Relaxed structures: Ga2O3

Biaxial strain was applied to Ga2O3 in the (010) plane. Positive strain is tensile. The atoms and the rest of the lattice relaxed, so that the only stress is the imposed one.

Ga2O3 (Pbcn), -0.5% biaxial strain in the (010) plane, relaxed in HSE06:
{"group": "Pbcn", "cell": {"a": 7.312, "b": 5.009, "c": 5.08}, "sites": [["Ga", "8d", 0.1136, 0.2476, 0.0283], ["O", "4c", 0, 0.047, 0.75], ["O", "8d", 0.1537, 0.3923, 0.3972]]}

Ga2O3 (Pbcn), -0.5% biaxial strain in the (010) plane, relaxed in PBEsol:
{"group": "Pbcn", "cell": {"a": 7.319, "b": 5.032, "c": 5.096}, "sites": [["Ga", "8d", 0.1139, 0.2478, 0.0281], ["O", "4c", 0, 0.0466, 0.75], ["O", "8d", 0.153, 0.3917, 0.3973]]}

Ga2O3 (Pbcn), -0.5% biaxial strain in the (010) plane, relaxed in r2SCAN:
{"group": "Pbcn", "cell": {"a": 7.313, "b": 5.014, "c": 5.085}, "sites": [["Ga", "8d", 0.1137, 0.2477, 0.0283], ["O", "4c", 0, 0.0474, 0.75], ["O", "8d", 0.1535, 0.3922, 0.3972]]}

Ga2O3 (Pbcn), +0.5% biaxial strain in the (010) plane, relaxed in HSE06:
{"group": "Pbcn", "cell": {"a": 7.386, "b": 4.973, "c": 5.131}, "sites": [["Ga", "8d", 0.114, 0.2469, 0.0288], ["O", "4c", 0, 0.047, 0.75], ["O", "8d", 0.1541, 0.3929, 0.3973]]}

Ga2O3 (Pbcn), +0.5% biaxial strain in the (010) plane, relaxed in PBEsol:
{"group": "Pbcn", "cell": {"a": 7.393, "b": 4.995, "c": 5.147}, "sites": [["Ga", "8d", 0.1142, 0.2471, 0.0287], ["O", "4c", 0, 0.0467, 0.75], ["O", "8d", 0.1535, 0.3922, 0.3974]]}

Ga2O3 (Pbcn), +0.5% biaxial strain in the (010) plane, relaxed in r2SCAN:
{"group": "Pbcn", "cell": {"a": 7.387, "b": 4.978, "c": 5.136}, "sites": [["Ga", "8d", 0.114, 0.2469, 0.0288], ["O", "4c", 0, 0.0474, 0.75], ["O", "8d", 0.154, 0.3928, 0.3972]]}

Ga2O3 (Pbcn), +1% biaxial strain in the (010) plane, relaxed in HSE06:
{"group": "Pbcn", "cell": {"a": 7.423, "b": 4.955, "c": 5.156}, "sites": [["Ga", "8d", 0.1141, 0.2464, 0.029], ["O", "4c", 0, 0.0468, 0.75], ["O", "8d", 0.1544, 0.3933, 0.3976]]}

Ga2O3 (Pbcn), +1% biaxial strain in the (010) plane, relaxed in PBEsol:
{"group": "Pbcn", "cell": {"a": 7.429, "b": 4.977, "c": 5.173}, "sites": [["Ga", "8d", 0.1143, 0.2467, 0.029], ["O", "4c", 0, 0.0467, 0.75], ["O", "8d", 0.1537, 0.3924, 0.3976]]}

Ga2O3 (Pbcn), +1% biaxial strain in the (010) plane, relaxed in r2SCAN:
{"group": "Pbcn", "cell": {"a": 7.423, "b": 4.961, "c": 5.161}, "sites": [["Ga", "8d", 0.1142, 0.2465, 0.0291], ["O", "4c", 0, 0.0473, 0.75], ["O", "8d", 0.1542, 0.3931, 0.3974]]}

Ga2O3 (Pbcn), +1% biaxial strain in the (010) plane, other dimensions held, relaxed in HSE06:
{"group": "Pbcn", "cell": {"a": 7.423, "b": 4.991, "c": 5.156}, "sites": [["Ga", "8d", 0.1138, 0.2468, 0.0284], ["O", "4c", 0, 0.0463, 0.75], ["O", "8d", 0.1542, 0.3933, 0.3978]]}

Ga2O3 (Pbcn), +1% biaxial strain in the (010) plane, other dimensions held, relaxed in PBEsol:
{"group": "Pbcn", "cell": {"a": 7.429, "b": 5.013, "c": 5.173}, "sites": [["Ga", "8d", 0.1139, 0.2471, 0.0283], ["O", "4c", 0, 0.0461, 0.75], ["O", "8d", 0.1535, 0.3924, 0.3978]]}

Ga2O3 (Pbcn), +1% biaxial strain in the (010) plane, other dimensions held, relaxed in r2SCAN:
{"group": "Pbcn", "cell": {"a": 7.423, "b": 4.996, "c": 5.161}, "sites": [["Ga", "8d", 0.1138, 0.2469, 0.0284], ["O", "4c", 0, 0.0468, 0.75], ["O", "8d", 0.154, 0.393, 0.3976]]}
